Relaxed structures from a DFT study of the gas-phase ligand exchange SiCl(CH3)3 + SiH3N(CH3)2 → SiCl(CH3)2(N(CH3)2) + SiH3CH3

They can include metastable forms and fragments. Learned potentials proposed many of the starting structures.

A free molecule (4 C, 1 Cl, 12 H, 1 N and 1 Si atoms, singlet), relaxed in ωB97X-D3(BJ):
19
pbc="F F F"
C -0.883 -1.675 -0.849
H -1.735 -1.074 -1.193
H -1.288 -2.556 -0.32
H -0.336 -2.038 -1.741
N -0.032 -0.902 0.041
C 1.078 -1.683 0.563
H 1.678 -1.086 1.265
H 1.749 -2.045 -0.239
H 0.7 -2.564 1.112
Si 0.144 0.785 -0.194
C 1.007 1.572 1.251
H 1.032 2.663 1.108
H 2.047 1.228 1.347
H 0.474 1.356 2.191
C -1.494 1.579 -0.563
H -1.363 2.67 -0.625
H -2.224 1.361 0.232
H -1.908 1.242 -1.525
Cl 1.354 1.167 -1.859
